Relaxed point defects in BaHgO2 (P6322)

Each is one defect in a periodic cell, named by the atoms that it adds and removes. Nearby atoms may have rearranged, and its site needn't be the most stable one. Unless it was free, the lattice is the bulk crystal's, which may come from another functional.

K in place of one Ba atom (Ba17Hg18KO36, charge +1), loosely relaxed in r2SCAN+rVV10:
72
Lattice="10.1724 5.8731 0 0 11.7461 0 0 0 12.5056" pbc="T T T"
Ba 6.765 11.742 0.023
O 9.151 7.859 0.082
K 0.207 11.556 0.179
Ba 3.276 1.969 0.368
Ba 6.6 7.762 0.49
Ba 0.067 7.959 0.516
O 2.049 4.17 1.235
O 5.503 5.568 1.293
O 2.554 7.876 1.267
O 8.976 8.511 1.429
O 5.465 9.878 1.378
O 9.071 11.749 1.421
O 5.694 13.742 1.431
O 8.795 15.694 1.441
O 2.474 11.526 1.488
Hg 5.021 4.748 3.033
Hg 1.609 4.912 3.028
Hg 3.466 7.906 3.035
Hg 10.078 7.953 3.088
Hg 5.042 10.753 3.112
Hg 8.583 10.857 3.136
Hg 6.751 13.754 3.118
Hg 8.38 4.852 3.152
Hg 1.843 10.748 3.201
O 0.828 1.852 4.818
O 4.588 3.936 4.784
O 1.114 5.624 4.816
O 4.378 7.943 4.8
O 8.139 9.892 4.819
O 7.804 13.815 4.807
O 7.909 5.724 4.876
O 1.287 9.946 4.939
O 4.611 11.575 4.869
Ba 0.05 7.814 5.804
Ba 6.778 7.874 5.821
Ba 3.319 13.636 5.773
Ba 3.388 5.878 6.178
Ba 6.846 11.786 6.266
Ba 10.086 17.524 6.396
Ba 6.682 3.895 6.492
Ba 0.007 3.867 6.641
Ba 3.49 9.812 6.625
O 4.286 3.77 7.522
O 1.271 1.796 7.602
O 1.144 6.002 7.587
O 4.68 7.728 7.593
O 7.761 9.707 7.616
O 4.569 12.004 7.612
O 8.133 13.76 7.587
O 7.625 6.129 7.714
O 1.17 9.545 7.693
Hg 3.337 3.808 9.262
Hg 1.609 6.888 9.301
Hg 5.251 6.874 9.29
Hg 6.856 9.62 9.375
Hg 1.763 12.737 9.356
Hg 5.01 12.788 9.384
Hg 8.532 13.007 9.379
Hg 8.134 5.417 9.501
Hg 0.37 9.678 9.511
O 9.074 15.967 10.945
O 2.372 3.845 11
O 5.885 5.995 10.982
O 1.982 7.86 11.014
O 5.938 9.577 11.138
O 2.292 11.904 11.069
O 8.987 12.283 11.17
O 5.421 13.577 11.162
Ba 0.029 4.237 12.012
Ba 3.436 9.835 12.062
Ba 3.424 5.907 12.251
Ba 6.743 15.562 12.261

K in place of one Ba atom (Ba17Hg18KO36, atomic moments summing to 0.7 μB), loosely relaxed in r2SCAN+rVV10:
72
Lattice="10.1724 5.8731 0 0 11.7461 0 0 0 12.5056" pbc="T T T"
O 9.148 7.693 0.223
Ba 3.321 1.925 0.368
Ba 0.026 7.902 0.376
Ba 6.576 7.773 0.504
O 2.02 4.042 1.319
O 2.493 7.905 1.313
O 5.55 5.586 1.355
O 5.444 9.922 1.359
O 2.398 11.498 1.395
O 9.071 11.684 1.387
O 5.751 13.775 1.377
O 8.788 15.644 1.43
O 8.939 8.467 1.495
Hg 5.102 4.787 3.11
Hg 1.619 4.881 3.077
Hg 3.409 7.926 3.078
Hg 10.104 7.993 3.118
Hg 1.785 10.734 3.115
Hg 4.988 10.767 3.098
Hg 8.577 10.844 3.122
Hg 6.755 13.779 3.094
Hg 8.392 16.588 3.123
O 0.949 1.993 4.802
O 1.151 5.664 4.84
O 7.919 5.734 4.844
O 4.347 7.964 4.833
O 8.152 9.884 4.814
O 7.736 13.815 4.827
O 4.679 3.992 4.874
O 1.265 9.94 4.865
O 4.53 11.554 4.865
Ba 0.006 7.839 5.766
Ba 6.779 7.861 5.828
Ba 3.382 13.685 5.81
Ba 3.406 5.894 6.222
Ba 6.802 11.747 6.225
Ba 10.14 5.885 6.304
Ba 6.771 3.911 6.644
Ba 3.382 9.812 6.641
Ba 0.021 3.931 6.665
O 1.311 1.885 7.604
O 4.342 3.811 7.593
O 1.133 6.104 7.582
O 4.696 7.767 7.609
O 0.971 9.674 7.599
O 7.769 9.692 7.6
O 4.543 11.962 7.606
O 8.109 13.617 7.575
O 7.832 6.093 7.651
Hg 3.383 3.816 9.328
Hg 1.626 6.922 9.324
Hg 5.181 6.91 9.334
Hg 1.785 12.757 9.335
Hg 8.533 12.807 9.341
Hg 10.156 15.537 9.326
Hg 6.872 9.623 9.367
Hg 5.015 12.757 9.369
Hg 8.363 6.495 9.69
O 2.389 11.918 11.02
O 9.083 15.465 10.992
O 2.398 3.805 11.053
O 5.707 6.068 11.065
O 2.104 7.746 11.068
O 5.946 9.587 11.127
O 9.022 12.002 11.09
O 5.455 13.583 11.122
Ba 0.03 4.063 12.048
Ba 3.425 9.805 12.024
Ba 6.779 15.632 12.113
Ba 3.38 5.85 12.407
K 0.191 11.399 12.461
Ba 6.781 11.75 12.499
